Relaxed point defects in Te6Bi3Sb (R3m)

Each is one defect in a periodic cell, named by the atoms that it adds and removes. Nearby atoms may have rearranged, and its site needn't be the most stable one. Unless it was free, the lattice is the bulk crystal's, which may come from another functional.

One interstitial Te atom (Bi21Sb7Te43, charge -4), relaxed in r2SCAN+rVV10:
71
Lattice="-8.7311 -7.5614 0 2.1828 -11.3421 0 0 -2.5205 20.9062" pbc="T T T"
Bi -4.43 -10.017 1.816
Bi -6.589 -13.845 1.918
Bi -0.064 -2.526 1.939
Bi -2.189 -13.846 1.97
Bi 0.009 -10.071 1.958
Bi -6.534 -6.276 1.956
Bi -2.21 -6.308 1.965
Te -4.438 -12.429 3.55
Te -2.25 -8.885 3.633
Te -6.654 -8.838 3.623
Te -6.512 -16.369 3.711
Te -0.041 -12.586 3.721
Te -4.356 -5.054 3.743
Te -0.027 -5.053 3.706
Te -3.795 -14.331 6.176
Te -4.461 -8.49 6.297
Te -0.064 -7.993 6.351
Te -1.852 -3.799 6.908
Te -6.523 -19.076 7.005
Te -6.573 -11.552 6.965
Te -2.044 -11.433 7.024
Sb -4.979 -16.41 7.626
Te -4.68 -6.369 8.075
Sb -7.191 -14.118 8.263
Sb -1.444 -6.339 8.298
Sb -2.14 -13.999 8.422
Sb -4.371 -10.293 8.594
Sb 0.096 -10.298 8.623
Sb 0.098 -2.539 8.673
Te -4.388 -12.771 10.494
Te 0.04 -12.64 10.515
Te -2.189 -8.847 10.507
Te -6.474 -8.808 10.578
Te -6.527 -16.408 10.721
Te -2.036 -16.268 10.89
Te -0.064 -4.921 10.879
Bi -2.255 -11.355 12.468
Bi -4.314 -7.531 12.548
Bi -6.535 -18.881 12.58
Bi -4.326 -15.129 12.634
Bi -6.521 -11.241 12.576
Bi 0.077 -7.607 12.563
Bi -2.13 -3.795 12.839
Te -4.367 -17.678 14.346
Te -6.604 -13.854 14.344
Te -4.287 -10.069 14.336
Te -0.065 -10.14 14.302
Te -2.277 -13.75 14.403
Te -8.583 -10.026 14.443
Te -2.219 -6.339 14.433
Te -6.539 -16.389 17.024
Te -2.179 -16.324 17.021
Te -4.379 -12.603 17.038
Te 0.02 -12.609 17.044
Te -6.496 -8.815 17.039
Te -2.165 -8.836 17.02
Te 0.006 -5.056 17.028
Bi -4.361 -7.516 18.739
Bi -6.541 -18.889 18.769
Bi -4.375 -15.105 18.763
Bi 0.014 -15.115 18.776
Bi -6.565 -11.325 18.775
Bi -2.204 -11.34 18.764
Bi -0.016 -7.568 18.757
Te -4.369 -17.633 20.838
Te -6.61 -13.86 20.81
Te -2.176 -13.864 20.839
Te -8.725 -10.083 20.836
Te 0.002 -10.102 20.81
Te -4.368 -10.005 20.757
Te -2.226 -6.324 20.826

One interstitial Te atom (Bi21Sb7Te43, charge +1, atomic moments summing to 0.6 μB), loosely relaxed in r2SCAN+rVV10:
71
Lattice="-8.7311 -7.5614 0 2.1828 -11.3421 0 0 -2.5205 20.9062" pbc="T T T"
Bi -2.22 -13.704 1.898
Bi -4.395 -9.979 1.904
Bi 0.046 -9.99 1.916
Bi -6.596 -6.161 1.879
Bi -2.185 -6.171 1.882
Bi -0.091 -2.444 1.922
Bi -6.581 -13.756 1.997
Te -4.407 -4.867 3.55
Te -6.67 -8.698 3.579
Te -2.133 -8.699 3.587
Te -6.562 -16.294 3.707
Te -4.393 -12.48 3.697
Te -0.05 -12.5 3.684
Te -0.056 -4.933 3.704
Te -4.372 -9.104 6.051
Te -4.3 -6.483 6.658
Te -6.489 -18.877 6.879
Te -4.419 -15.051 6.926
Te -2.11 -11.511 6.947
Te 0.02 -7.559 6.88
Te -2.064 -3.71 6.918
Te -6.563 -11.517 6.959
Sb -4.433 -17.525 8.618
Sb -6.592 -13.955 8.611
Sb -2.123 -13.928 8.62
Sb 0.022 -10.099 8.554
Sb -2.04 -6.173 8.627
Sb 0.069 -2.458 8.592
Sb -4.347 -10.372 8.66
Te -6.57 -16.441 10.529
Te 0.021 -12.602 10.489
Te -6.474 -8.808 10.472
Te -2.187 -8.822 10.452
Te -4.351 -5.076 10.545
Te 0.034 -4.986 10.54
Te -4.346 -12.745 10.56
Bi -2.161 -11.338 12.535
Bi -6.506 -18.95 12.558
Bi -4.35 -15.171 12.632
Bi -6.504 -11.329 12.582
Bi -4.339 -7.585 12.55
Bi -0.025 -7.567 12.566
Bi -2.177 -3.787 12.555
Te -4.362 -17.697 14.315
Te -6.569 -13.854 14.286
Te -2.185 -13.837 14.288
Te -4.338 -10.086 14.303
Te 0.011 -10.08 14.267
Te -2.187 -6.284 14.295
Te 0.003 -2.538 14.297
Te -6.546 -16.303 17.046
Te -2.201 -16.299 17.028
Te -4.361 -12.52 17.038
Te -0.003 -12.511 17.022
Te -6.544 -8.779 17.043
Te -2.178 -8.72 17.03
Te 0.002 -4.976 17.035
Bi -0.019 -15.024 18.736
Bi -6.556 -18.814 18.757
Bi -4.38 -15.013 18.772
Bi -6.56 -11.267 18.778
Bi -2.19 -11.233 18.757
Bi -4.395 -7.465 18.755
Bi -0.012 -7.471 18.767
Te -4.396 -17.526 20.79
Te -6.571 -13.785 20.829
Te 2.166 -13.796 20.777
Te -2.191 -13.719 20.779
Te -4.387 -9.985 20.795
Te 0.012 -9.995 20.802
Te -2.231 -6.2 20.769

One interstitial Te atom (Bi21Sb7Te43, charge +3, atomic moments summing to 0.7 μB), relaxed in r2SCAN+rVV10:
71
Lattice="-8.7311 -7.5614 0 2.1828 -11.3421 0 0 -2.5205 20.9062" pbc="T T T"
Te -4.434 -7.573 0.049
Te -4.433 -15.144 0.108
Te 2.12 -11.37 0.067
Te -6.645 -11.322 0.104
Te -2.218 -11.317 0.088
Te -0.064 -7.571 0.066
Te -2.286 -3.739 0.099
Bi -2.25 -13.854 2.122
Bi -4.423 -10.092 2.15
Bi -2.247 -6.292 2.08
Bi -6.6 -13.864 2.156
Bi -0.06 -10.053 2.191
Bi -6.578 -6.336 2.173
Bi -0.112 -2.526 2.176
Te -4.426 -5.034 3.844
Te -0.084 -5.048 3.849
Te -6.59 -16.378 3.884
Te -4.456 -12.587 3.873
Te -0.102 -12.58 3.886
Te -6.614 -8.83 3.879
Te -2.25 -8.792 3.861
Te -6.545 -18.891 6.641
Te -4.314 -15.108 6.625
Te -2.195 -11.308 6.608
Te -4.356 -7.521 6.624
Te 0.04 -7.546 6.614
Te -6.54 -11.309 6.661
Te -2.154 -3.742 6.653
Sb 0.015 -10.087 8.228
Sb -4.401 -10.014 8.245
Sb -4.356 -17.594 8.265
Sb -6.541 -13.834 8.312
Sb -2.185 -13.826 8.261
Sb -2.112 -6.261 8.254
Sb 0.006 -2.496 8.346
Te -6.575 -16.366 10.228
Te -4.37 -12.538 10.217
Te -4.335 -5.018 10.219
Te 0.044 -5.039 10.214
Te -0.002 -12.554 10.26
Te -6.548 -8.766 10.279
Te -2.181 -8.759 10.262
Bi -4.323 -15.093 11.965
Bi -6.679 -18.911 12.289
Bi -2.186 -11.264 12.279
Bi -6.489 -11.179 12.27
Bi -0.053 -7.612 12.285
Bi -4.247 -7.541 12.285
Bi -2.071 -3.808 12.26
Te -2.1 -13.821 13.876
Te -4.377 -17.6 13.961
Te -6.573 -13.812 13.974
Te -0.001 -2.491 14.049
Te -0.062 -10.054 14.087
Te -4.363 -10.024 14.071
Te -2.161 -6.266 14.071
Te -4.433 -15.101 15.574
Te -0.005 -12.598 17.147
Te -6.611 -8.833 17.154
Te -2.242 -8.811 17.178
Te -0.073 -5.043 17.164
Te -2.242 -16.391 17.269
Te -4.414 -12.609 17.282
Te -6.696 -16.397 17.365
Bi -0.016 -15.057 18.925
Bi -6.705 -11.326 18.934
Bi -2.122 -11.301 18.932
Bi -4.472 -7.671 18.948
Bi -6.6 -18.961 18.952
Bi -0.168 -7.503 18.981
Bi -4.461 -15.127 19.231

One interstitial Te atom (Bi21Sb7Te43, charge -1, atomic moments summing to 0.6 μB), relaxed in r2SCAN+rVV10:
71
Lattice="-8.7311 -7.5614 0 2.1828 -11.3421 0 0 -2.5205 20.9062" pbc="T T T"
Te 2.127 -11.308 0.049
Te -4.428 -15.116 0.089
Te -6.609 -11.292 0.099
Te -2.23 -11.31 0.056
Te -4.387 -7.524 0.067
Te -0.064 -7.521 0.084
Te -2.268 -3.698 0.103
Bi -6.596 -13.829 2.145
Bi -2.227 -13.841 2.123
Bi -4.406 -10.051 2.129
Bi -0.052 -10.044 2.112
Bi -6.603 -6.278 2.105
Bi -2.245 -6.264 2.111
Bi -0.066 -2.479 2.137
Te -6.604 -16.361 3.834
Te -6.595 -8.798 3.842
Te -2.226 -8.761 3.838
Te -4.459 -5.023 3.842
Te -4.412 -12.565 3.865
Te -0.07 -12.55 3.869
Te -0.068 -5.002 3.854
Te -2.114 -11.221 6.507
Te -2.293 -3.883 6.458
Te -6.541 -18.893 6.593
Te -4.371 -15.162 6.612
Te -6.486 -11.422 6.554
Te -4.363 -7.61 6.62
Te 0.042 -7.556 6.604
Sb 0.007 -2.575 8.085
Sb -4.392 -17.695 8.198
Sb -2.102 -13.859 8.196
Sb -4.349 -10.161 8.243
Sb -2.201 -6.287 8.22
Sb -6.523 -13.919 8.267
Sb -0.113 -10.013 8.34
Te -6.738 -9.072 9.902
Te -2.078 -16.141 10.021
Te -6.523 -16.403 10.203
Te -4.334 -12.686 10.195
Te 0.067 -12.589 10.176
Te -2.228 -8.823 10.168
Te 0.021 -5.053 10.159
Te -5.106 -7.305 11.81
Bi -6.48 -11.384 12.198
Bi -2.121 -11.399 12.171
Bi 0.008 -7.621 12.165
Bi -2.083 -3.754 12.194
Bi -6.24 -18.828 12.408
Bi -4.309 -15.257 12.355
Te -6.525 -13.863 13.906
Te -0.011 -10.125 13.927
Te -2.102 -13.912 13.966
Te 0.082 -2.494 13.996
Te -1.797 -6.124 14.129
Te -4.316 -10.538 14.16
Bi -4.451 -7.524 14.599
Te -4.936 -17.241 14.655
Te -0.027 -12.56 17.147
Te -2.229 -16.313 17.227
Te -4.404 -12.638 17.208
Te -6.603 -8.792 17.219
Te -2.209 -8.781 17.201
Te 0.017 -4.99 17.209
Te -6.699 -16.271 17.269
Bi -6.646 -18.834 18.943
Bi -0.011 -15.057 18.911
Bi -2.239 -11.331 18.915
Bi -4.455 -15.071 18.993
Bi -6.576 -11.318 18.953
Bi -4.419 -7.51 18.967
Bi -0.09 -7.473 18.999

Bi in place of one Te atom (Bi22Sb7Te41, charge +3), relaxed in r2SCAN+rVV10:
70
Lattice="-8.7311 -7.5614 0 2.1828 -11.3421 0 0 -2.5205 20.9062" pbc="T T T"
Bi -6.522 -13.871 2.023
Bi -6.53 -6.307 2.033
Bi -2.168 -6.338 2.021
Bi -2.193 -13.9 2.059
Bi -4.422 -10.065 2.108
Bi 0.015 -10.103 2.082
Bi -0.006 -2.612 2.119
Te -6.55 -16.388 3.764
Te -4.359 -12.623 3.784
Te -0.013 -12.603 3.793
Te -6.575 -8.812 3.813
Te -2.185 -8.828 3.786
Te -4.354 -5.077 3.768
Te -0.02 -5.071 3.812
Te -6.566 -18.915 6.747
Te -4.356 -15.116 6.696
Te -4.368 -7.552 6.747
Te 0.03 -7.602 6.722
Te -2.185 -3.779 6.739
Te -6.534 -11.363 6.759
Te -2.178 -11.323 6.771
Sb -4.441 -17.548 8.317
Sb -2.111 -6.347 8.318
Sb -6.549 -13.821 8.389
Sb -2.166 -13.821 8.406
Sb 0.023 -10.102 8.435
Sb -4.295 -10.024 8.45
Sb -0.022 -2.597 8.416
Te -4.38 -12.6 10.321
Te -0.02 -12.615 10.35
Te -0.026 -5.079 10.346
Te -6.595 -16.382 10.388
Te -6.58 -8.802 10.403
Te -2.178 -8.776 10.38
Te -4.369 -5.063 10.372
Bi -4.213 -15.219 12.197
Bi -6.584 -11.148 12.201
Bi -6.591 -18.847 12.442
Bi -2.214 -11.362 12.396
Bi -4.325 -7.589 12.443
Bi -2.142 -3.774 12.418
Bi 0.058 -7.542 12.765
Te -4.394 -17.6 14.123
Te -2.208 -13.883 14.106
Te -4.428 -10.12 14.127
Te 0.021 -2.525 14.133
Te -0.081 -10.148 14.221
Te -2.245 -6.286 14.216
Bi -6.728 -14.055 15.172
Te -6.56 -16.365 17.003
Te 0.104 -5.103 16.954
Te -2.212 -16.394 17.104
Te 0.029 -12.671 17.122
Te -4.242 -12.61 17.093
Te -6.522 -8.845 17.086
Te -2.178 -8.817 17.088
Bi -4.387 -15.12 18.845
Bi -6.436 -11.368 18.779
Bi -2.111 -11.282 18.836
Bi -4.367 -7.572 18.823
Bi -6.53 -19.154 18.938
Bi -0.205 -15.098 18.947
Bi -0.025 -7.582 18.87
Te -2.189 -13.879 20.845
Te -8.713 -10.129 20.825
Te -4.364 -17.647 20.894
Te -6.551 -13.849 20.888
Te -4.35 -10.118 20.878
Te 0.039 -10.07 20.856
Te -2.148 -6.318 20.867

Bi in place of one Te atom (Bi22Sb7Te41, charge +5), relaxed in r2SCAN+rVV10:
70
Lattice="-8.7311 -7.5614 0 2.1828 -11.3421 0 0 -2.5205 20.9062" pbc="T T T"
Te -4.426 -15.167 0.048
Te -2.175 -11.387 0.017
Te -4.399 -7.573 0.01
Te -6.571 -11.324 0.052
Bi -2.397 -14.056 1.927
Bi -6.623 -13.636 1.945
Bi -4.161 -10.168 1.917
Bi -0.015 -10.036 1.938
Bi -6.529 -6.358 1.984
Bi -0.089 -2.573 1.96
Bi -2.212 -6.328 2.088
Te -4.403 -12.602 3.745
Te -6.571 -16.448 3.834
Te -0.065 -12.564 3.78
Te -6.626 -8.855 3.841
Te -2.176 -8.844 3.782
Te -4.416 -5.08 3.792
Te -0.054 -5.018 3.791
Bi -6.63 -18.955 5.361
Te -4.297 -15.109 6.796
Te -6.54 -11.377 6.808
Te -2.196 -11.286 6.824
Te 0.014 -7.564 6.782
Te -4.351 -7.526 6.774
Te -2.121 -3.739 6.78
Sb -2.156 -6.272 8.332
Sb -6.499 -13.912 8.434
Sb -2.122 -13.765 8.446
Sb -4.156 -17.495 8.518
Sb -4.426 -10.07 8.463
Sb -0.178 -9.959 8.597
Sb 0.064 -2.728 8.57
Te -2.136 -8.78 10.343
Te -4.4 -5.091 10.324
Te -0.016 -4.982 10.336
Te -6.559 -16.33 10.434
Te -4.367 -12.588 10.404
Te -0.019 -12.594 10.431
Te -6.504 -8.814 10.47
Bi -2.179 -11.375 12.443
Bi -6.543 -18.883 12.451
Bi -4.41 -15.09 12.458
Bi -6.488 -11.299 12.462
Bi 0.042 -7.618 12.6
Bi -4.427 -7.537 12.607
Bi -2.142 -3.707 12.575
Te -4.421 -17.601 14.243
Te -6.533 -13.846 14.232
Te -2.202 -13.834 14.209
Te -4.361 -10.087 14.229
Te -0.028 -10.105 14.242
Te 0 -2.474 14.227
Te -2.182 -6.272 14.25
Te -6.572 -16.406 17.096
Te -2.178 -16.4 17.094
Te -4.359 -12.619 17.093
Te -0.041 -12.629 17.088
Te -6.554 -8.818 17.061
Te -2.197 -8.827 17.11
Te 0.028 -5.063 17.075
Bi -4.387 -15.137 18.745
Bi -6.646 -18.949 18.779
Bi 0.055 -15.186 18.792
Bi -6.547 -11.274 18.764
Bi -2.197 -11.342 18.827
Bi -4.389 -7.581 18.805
Bi -0.03 -7.566 18.812
Te -0.01 -10.091 20.888
Te -2.215 -6.308 20.893
Te -0.004 -2.538 20.882

Te in place of one Bi atom (Bi20Sb7Te43, charge -1), relaxed in r2SCAN+rVV10:
70
Lattice="-8.7311 -7.5614 0 2.1828 -11.3421 0 0 -2.5205 20.9062" pbc="T T T"
Te -2.175 -11.356 0.009
Te -6.544 -11.339 0.013
Te -0.002 -7.598 0.025
Te -2.187 -3.794 0.013
Te -0.012 -0.024 -0.001
Bi -6.549 -6.306 2.049
Bi -6.556 -13.871 2.065
Bi -2.184 -13.862 2.066
Bi -4.365 -10.086 2.055
Bi 0.002 -10.083 2.057
Bi -2.189 -6.312 2.065
Bi -0.007 -2.531 2.062
Te -6.554 -16.38 3.803
Te -4.387 -12.595 3.804
Te -0.015 -12.615 3.812
Te -6.562 -8.8 3.786
Te -2.192 -8.829 3.805
Te -0.017 -5.051 3.811
Te -4.386 -5.049 3.798
Te -6.542 -18.848 6.738
Te -6.535 -11.196 6.698
Te 0.024 -7.573 6.745
Te -4.332 -7.504 6.746
Te -4.315 -15.107 6.776
Te -2.188 -11.334 6.758
Te -2.155 -3.777 6.761
Sb -4.329 -17.627 8.418
Sb -6.548 -13.921 8.431
Sb -4.424 -10.064 8.382
Sb 0.006 -10.092 8.373
Sb -2.18 -6.265 8.418
Sb 0.047 -2.508 8.373
Sb -2.174 -13.837 8.475
Te -6.546 -16.204 10.243
Te -4.378 -12.557 10.343
Te -4.346 -5.048 10.345
Te 0.017 -4.994 10.345
Te 0.043 -12.603 10.418
Te -6.599 -8.818 10.388
Te -2.188 -8.824 10.367
Te -6.542 -18.771 12.348
Bi 0.001 -7.546 12.347
Bi -4.356 -15.099 12.356
Bi -2.164 -11.388 12.352
Bi -4.366 -7.622 12.363
Bi -6.616 -11.336 12.538
Bi -2.101 -3.795 12.511
Te -4.482 -17.674 14.058
Te -6.527 -13.93 14.142
Te 0.104 -10.114 14.056
Te -2.229 -6.397 14.146
Te -2.194 -13.882 14.157
Te -4.355 -10.091 14.163
Te -0.02 -2.818 14.377
Te -6.536 -16.395 17.13
Te -2.189 -16.401 17.092
Te -4.351 -12.606 17.107
Te 0.018 -12.614 17.107
Te -6.535 -8.825 17.102
Te -2.136 -8.845 17.113
Te 0.01 -5.097 17.095
Bi 0.009 -15.138 18.832
Bi -6.552 -11.349 18.833
Bi -4.359 -7.57 18.834
Bi -6.546 -18.906 18.857
Bi -4.363 -15.126 18.852
Bi -2.173 -11.356 18.854
Bi 0.009 -7.558 18.869
Te -4.357 -17.638 20.894
Te -4.371 -10.085 20.893

Te in place of one Sb atom (Bi21Sb6Te43, charge -1), relaxed in r2SCAN+rVV10:
70
Lattice="-8.7311 -7.5614 0 2.1828 -11.3421 0 0 -2.5205 20.9062" pbc="T T T"
Te -6.538 -11.31 0.029
Te -2.191 -11.323 0.018
Te 2.178 -11.336 0.01
Te -0.002 -7.559 0.04
Te -4.352 -7.538 0.015
Te -2.178 -3.769 0.039
Bi -6.552 -6.284 2.032
Bi -6.549 -13.851 2.075
Bi -2.194 -13.838 2.081
Bi -4.375 -10.059 2.082
Bi -0.001 -10.074 2.075
Bi -2.176 -6.285 2.095
Bi 0.003 -2.502 2.085
Te -6.556 -16.37 3.792
Te -4.39 -12.574 3.832
Te -0.012 -12.592 3.822
Te -2.184 -8.801 3.829
Te -6.556 -8.731 3.801
Te -4.399 -5.017 3.808
Te 0.001 -5.019 3.833
Te -6.525 -10.914 6.539
Te -2.166 -11.332 6.737
Te 0.043 -7.628 6.747
Te -2.148 -3.781 6.735
Te -6.571 -18.86 6.773
Te -4.386 -15.188 6.751
Te -4.32 -7.475 6.763
Te -6.531 -14.028 8.248
Sb -4.435 -10.043 8.32
Sb 0.071 -2.514 8.313
Sb -2.167 -13.832 8.439
Sb -0.012 -10.131 8.442
Sb -2.172 -6.262 8.434
Sb -4.366 -17.685 8.469
Te -0.022 -12.675 10.348
Te -4.412 -12.633 10.263
Te -4.353 -5.051 10.325
Te 0.062 -5.074 10.314
Te -6.558 -8.884 10.361
Te -2.194 -8.811 10.363
Te -6.562 -16.579 10.457
Bi -2.197 -11.39 12.335
Bi -6.553 -18.893 12.405
Bi -4.371 -15.135 12.387
Bi -6.571 -11.381 12.42
Bi -4.358 -7.603 12.393
Bi -0.016 -7.589 12.37
Bi -2.121 -3.821 12.39
Te -4.392 -17.652 14.144
Te -6.545 -13.922 14.142
Te -2.179 -13.894 14.114
Te -4.374 -10.1 14.129
Te -0.058 -10.115 14.123
Te -2.206 -6.35 14.145
Te -0.004 -2.643 14.181
Te -6.54 -16.378 17.124
Te -2.173 -16.367 17.123
Te -4.344 -12.583 17.118
Te 0.021 -12.604 17.128
Te -6.532 -8.806 17.127
Te -2.158 -8.804 17.132
Te 0.016 -5.052 17.142
Bi -6.542 -18.886 18.865
Bi -4.366 -15.112 18.867
Bi -0.001 -15.113 18.872
Bi -6.537 -11.329 18.865
Bi -2.176 -11.335 18.86
Bi 0.005 -7.55 18.878
Bi -4.358 -7.543 18.863
Te -4.363 -17.587 20.901

Te in place of one Bi atom (Bi47Sb16Te97, charge +1), relaxed in r2SCAN+rVV10:
160
Lattice="-17.4623 0 0 -8.7311 -15.1228 0 -8.7311 5.0409 20.9062" pbc="T T T"
Te -24.014 -11.344 0.01
Te -19.646 -11.343 0.014
Te -15.279 -11.343 0.015
Te -10.911 -11.344 0.01
Te -21.829 -7.561 0.015
Te -17.463 -7.561 0.015
Te -13.097 -7.562 0.016
Te -8.732 -7.561 0.018
Te -19.645 -3.777 0.01
Te -15.28 -3.777 0.01
Te -10.914 -3.782 0.018
Te -6.549 -3.781 0.018
Te -13.099 -0.002 0.01
Te -8.731 -0.002 0.016
Te -4.363 -0.002 0.01
Bi -24.011 -13.866 2.057
Bi -19.647 -13.865 2.059
Bi -15.281 -13.866 2.059
Bi -10.915 -13.867 2.057
Bi -21.828 -10.086 2.059
Bi -17.464 -10.086 2.061
Bi -13.099 -10.087 2.059
Bi -8.733 -10.086 2.058
Bi -19.646 -6.305 2.059
Bi -15.282 -6.305 2.059
Bi -10.918 -6.307 2.06
Bi -6.548 -6.306 2.06
Bi -17.464 -2.523 2.058
Bi -13.098 -2.524 2.058
Bi -8.733 -2.522 2.06
Bi -4.367 -2.524 2.058
Te -26.191 -12.607 3.791
Te -21.828 -12.606 3.794
Te -17.46 -12.605 3.796
Te -13.092 -12.607 3.793
Te -24.008 -8.825 3.794
Te -19.643 -8.823 3.795
Te -15.276 -8.823 3.795
Te -10.913 -8.826 3.795
Te -21.824 -5.042 3.795
Te -17.461 -5.04 3.793
Te -13.097 -5.042 3.795
Te -8.73 -5.043 3.799
Te -19.641 -1.261 3.792
Te -15.279 -1.261 3.792
Te -10.913 -1.26 3.795
Te -6.545 -1.261 3.795
Te -19.641 -11.343 6.748
Te -17.461 -7.566 6.749
Te -17.462 -0.003 6.744
Te -24.01 -11.344 6.751
Te -15.279 -11.345 6.751
Te -10.914 -11.346 6.751
Te -21.829 -7.563 6.751
Te -13.093 -7.563 6.753
Te -8.73 -7.575 6.759
Te -19.644 -3.785 6.751
Te -15.278 -3.782 6.753
Te -10.922 -3.776 6.759
Te -6.54 -3.78 6.76
Te -13.094 -0.003 6.75
Te -8.73 -0.005 6.754
Te -4.366 -0.005 6.751
Sb -26.189 -10.088 8.403
Sb -21.811 -10.085 8.409
Sb -17.456 -10.084 8.41
Sb -13.1 -10.087 8.41
Sb -23.997 -6.31 8.415
Sb -19.634 -6.312 8.41
Sb -15.279 -6.311 8.409
Sb -10.914 -6.306 8.412
Sb -21.819 -2.524 8.403
Sb -17.457 -2.529 8.395
Sb -13.092 -2.522 8.405
Sb -8.724 -2.516 8.415
Sb -19.646 1.258 8.395
Sb -15.268 1.261 8.394
Sb -10.904 1.267 8.41
Sb -6.546 1.264 8.41
Te -21.824 -12.604 10.352
Te -17.46 -12.605 10.355
Te -13.096 -12.606 10.352
Te -24.006 -8.828 10.359
Te -19.642 -8.825 10.355
Te -15.278 -8.825 10.355
Te -10.915 -8.826 10.36
Te -21.823 -5.047 10.359
Te -17.46 -5.046 10.352
Te -13.097 -5.046 10.359
Te -8.728 -5.044 10.352
Te -19.63 -1.256 10.375
Te -15.294 -1.253 10.377
Te -10.91 -1.259 10.359
Te -6.545 -1.261 10.359
Te -17.46 2.496 10.376
Te -17.458 -0.008 12.319
Bi -28.37 -11.329 12.386
Bi -24.011 -11.331 12.391
Bi -19.64 -11.347 12.406
Bi -15.278 -11.346 12.405
Bi -26.19 -7.558 12.411
Bi -21.822 -7.571 12.414
Bi -17.459 -7.57 12.406
Bi -13.097 -7.568 12.413
Bi -24.015 -3.791 12.411
Bi -19.66 -3.796 12.39
Bi -15.257 -3.793 12.387
Bi -10.901 -3.79 12.41
Bi -21.838 -0.018 12.396
Bi -13.075 -0.017 12.391
Bi -8.725 -0.002 12.413
Te -30.552 -10.095 14.149
Te -26.189 -10.081 14.14
Te -17.457 -10.086 14.149
Te -28.372 -6.305 14.149
Te -24.005 -6.306 14.15
Te -26.187 -2.523 14.15
Te -21.828 -2.53 14.144
Te -13.085 -2.528 14.141
Te -17.459 -2.422 14.087
Te -19.55 1.203 14.089
Te -15.356 1.206 14.092
Te -21.826 -10.098 14.151
Te -19.633 -6.298 14.15
Te -15.282 -6.298 14.15
Te -23.995 1.26 14.153
Te -10.916 1.259 14.151
Te -28.377 -8.821 17.134
Te -24.015 -8.821 17.135
Te -19.651 -8.82 17.125
Te -15.28 -8.819 17.125
Te -26.196 -5.041 17.133
Te -21.831 -5.04 17.135
Te -17.467 -5.011 17.115
Te -13.099 -5.038 17.134
Te -24.012 -1.261 17.134
Te -19.65 -1.26 17.143
Te -15.281 -1.26 17.142
Te -10.919 -1.261 17.133
Te -21.805 2.508 17.118
Te -17.465 2.524 17.142
Te -13.125 2.509 17.114
Te -8.735 2.518 17.125
Bi -17.462 -7.553 18.849
Bi -30.557 -7.558 18.864
Bi -26.192 -7.558 18.866
Bi -21.828 -7.559 18.865
Bi -28.374 -3.779 18.865
Bi -24.011 -3.779 18.866
Bi -19.646 -3.777 18.869
Bi -15.277 -3.777 18.868
Bi -26.193 0.001 18.864
Bi -21.827 0 18.869
Bi -17.462 0.003 18.873
Bi -13.096 0.001 18.868
Bi -24.006 3.781 18.85
Bi -19.641 3.785 18.869
Bi -15.281 3.784 18.869
Bi -10.917 3.781 18.851
Te -17.46 -10.08 20.892
